Relaxed point defects in Fe2B (I4/mcm)

Each is one defect in a periodic cell, named by the atoms that it adds and removes. Nearby atoms may have rearranged, and its site needn't be the most stable one. Unless it was free, the lattice is the bulk crystal's, which may come from another functional.

Cu in place of one Fe atom (B32CuFe63, net moment 145.9 μB), relaxed in r2SCAN:
96
Lattice="-10.1792 0 0 5.0896 5.0896 8.4755 0 20.3584 16.951" pbc="T T T"
Fe -9.334 1.696 2.104
Fe -4.241 1.692 2.119
B -7.626 2.542 3.157
B -2.542 2.545 3.175
Fe -4.234 3.4 4.239
Fe 0.858 3.403 4.227
Fe -6.78 4.24 4.237
Fe -1.691 4.245 4.23
B -5.088 5.091 5.305
B 0.007 5.087 5.29
Fe -3.39 4.241 6.361
Fe 1.694 4.236 6.358
Fe -6.788 5.935 6.364
Fe -1.679 5.926 6.351
Fe -4.245 6.786 6.373
Fe 0.848 6.782 6.358
B -2.524 7.627 7.337
B -5.085 5.085 7.408
B 0.001 5.092 7.43
B -7.638 7.638 7.41
Fe -3.387 5.937 8.476
Fe 1.694 5.945 8.476
Fe -5.948 6.774 8.476
Fe -0.872 6.797 8.476
Cu -4.24 8.485 8.475
Fe 0.846 8.48 8.476
Fe -6.785 9.337 8.476
Fe -1.703 9.321 8.477
B 2.541 7.638 9.543
B -0.002 10.181 9.53
B -2.524 7.627 9.615
B -5.096 10.199 9.619
Fe -5.938 8.477 10.58
Fe -0.833 8.492 10.599
Fe -3.386 9.337 10.595
Fe 1.698 9.332 10.592
Fe -6.798 11.045 10.602
Fe -1.693 11.031 10.61
Fe -4.23 11.891 10.6
Fe 0.854 11.875 10.599
B -5.091 10.186 11.632
B 0.007 10.185 11.666
B -7.635 12.73 11.666
B -2.537 12.73 11.669
Fe -3.394 11.032 12.713
Fe 1.7 11.031 12.723
Fe -5.932 11.879 12.714
Fe -0.842 11.881 12.726
Fe -4.234 13.579 12.714
Fe 0.859 13.582 12.726
Fe -6.78 14.419 12.716
Fe -1.691 14.424 12.723
B -2.542 12.724 13.778
B 2.553 12.721 13.795
B -5.082 15.275 13.762
B -0.002 15.276 13.796
Fe -5.922 13.582 14.829
Fe -0.848 13.567 14.849
Fe -3.392 14.422 14.836
Fe 1.704 14.426 14.833
Fe -6.782 16.12 14.818
Fe -1.708 16.135 14.826
Fe -9.32 16.981 14.829
Fe -4.236 16.965 14.829
B -0.007 15.289 15.809
B -5.091 15.271 15.899
B -7.631 17.811 15.902
B -2.541 17.813 15.909
Fe -3.396 16.118 16.952
Fe 1.687 16.109 16.952
Fe -0.835 16.939 16.952
Fe -5.945 16.957 16.952
Fe -4.241 18.662 16.952
Fe 0.846 18.66 16.952
Fe -6.783 19.507 16.952
Fe -1.687 19.508 16.952
B -2.541 17.813 17.995
B 2.548 17.811 18.003
B -5.089 20.36 17.998
B 0.005 20.353 18.021
Fe -0.852 18.66 19.07
Fe 4.241 18.665 19.075
Fe -3.396 19.505 19.07
Fe 1.7 19.509 19.067
Fe -6.768 21.194 19.077
Fe -1.699 21.204 19.064
B -5.083 20.356 20.139
B 0.002 20.36 20.123
Fe -3.394 21.211 21.191
Fe 1.701 21.211 21.181
Fe -5.932 22.059 21.19
Fe -0.842 22.06 21.178
B -2.537 22.909 22.235
B 2.544 22.909 22.238
Fe 4.238 23.749 23.309
Fe -0.849 23.755 23.305

Cu in place of one B atom (B31CuFe64, net moment 149.5 μB), relaxed in r2SCAN:
96
Lattice="-10.1792 0 0 5.0896 5.0896 8.4755 0 20.3584 16.951" pbc="T T T"
Fe -4.219 1.744 2.124
Fe -9.235 1.825 2.161
B -7.604 2.569 3.318
B -2.565 2.574 3.318
Fe 0.828 3.435 4.245
Fe -1.658 4.275 4.244
Fe -4.279 3.43 4.251
Fe -6.748 4.283 4.251
B -5.087 5.091 5.422
B 0.003 5.091 5.396
Fe -3.364 4.222 6.358
Fe 1.711 4.216 6.358
Fe -6.81 5.96 6.357
Fe -1.706 5.966 6.358
Fe -9.309 6.808 6.353
Fe -4.218 6.814 6.358
B 0.003 5.091 7.348
B -5.087 5.091 7.382
B -7.667 7.657 7.46
B -2.521 7.671 7.46
Fe -3.308 5.976 8.422
Fe -5.971 6.87 8.422
Fe 1.67 5.927 8.476
Fe -0.804 6.776 8.471
Fe -4.251 8.513 8.476
Fe 0.811 8.531 8.468
Fe -6.772 9.374 8.471
Fe -1.647 9.372 8.468
B -2.517 7.668 9.416
B 2.515 7.661 9.416
B -5.087 10.181 9.615
B 0.003 10.181 9.642
Fe -0.879 8.462 10.601
Fe 4.193 8.452 10.592
Fe -3.344 9.313 10.6
Fe 1.722 9.299 10.601
Fe -6.83 11.049 10.6
Fe -1.716 11.063 10.601
Fe -9.295 11.9 10.601
Fe -4.188 11.909 10.592
B -5.087 10.18 11.548
B 0.003 10.181 11.568
B -7.659 12.703 11.794
B -2.52 12.698 11.794
Fe -3.426 10.996 12.719
Fe 1.664 10.988 12.727
Fe -5.913 11.836 12.721
Fe -0.805 11.842 12.727
Fe -4.255 13.581 12.714
Fe 0.818 13.61 12.719
Fe -6.776 14.438 12.714
Fe -1.653 14.444 12.721
B -2.538 12.72 13.712
B 2.542 12.721 13.713
B -5.087 15.27 13.794
B 0.003 15.27 13.872
Fe -0.873 13.562 14.833
Fe 4.229 13.554 14.817
Fe -3.37 14.407 14.816
Fe 1.719 14.403 14.829
Fe -6.804 16.134 14.817
Fe -1.714 16.138 14.829
Fe -9.301 16.979 14.833
Fe -4.224 16.987 14.816
B -5.087 15.271 15.77
B 0.003 15.27 15.823
B -7.596 17.794 15.936
B -2.564 17.78 15.936
Fe -3.438 16.079 16.944
Fe 1.687 16.077 16.947
Fe -5.895 16.92 16.944
Fe 0.887 18.581 16.898
Fe -4.28 18.675 16.947
Fe -1.776 19.475 16.898
Fe -0.833 16.938 16.951
Fe -6.754 19.524 16.952
B -2.568 17.783 17.892
B 2.579 17.789 17.892
B -5.087 20.36 18.09
Cu 0.003 20.36 18.053
Fe -0.939 18.536 19.112
Fe 4.224 18.617 19.075
Fe 1.826 19.419 19.112
Fe -3.359 19.461 19.067
Fe -6.815 21.259 19.067
Fe -1.821 21.301 19.112
B -5.087 20.36 20.024
B 0.002 20.36 20.143
Fe -3.431 21.186 21.197
Fe 1.691 21.192 21.189
Fe -5.902 22.02 21.195
Fe -0.829 22.048 21.19
B -2.547 22.91 22.188
B 2.552 22.909 22.187
Fe -0.865 23.733 23.304
Fe 4.223 23.727 23.308
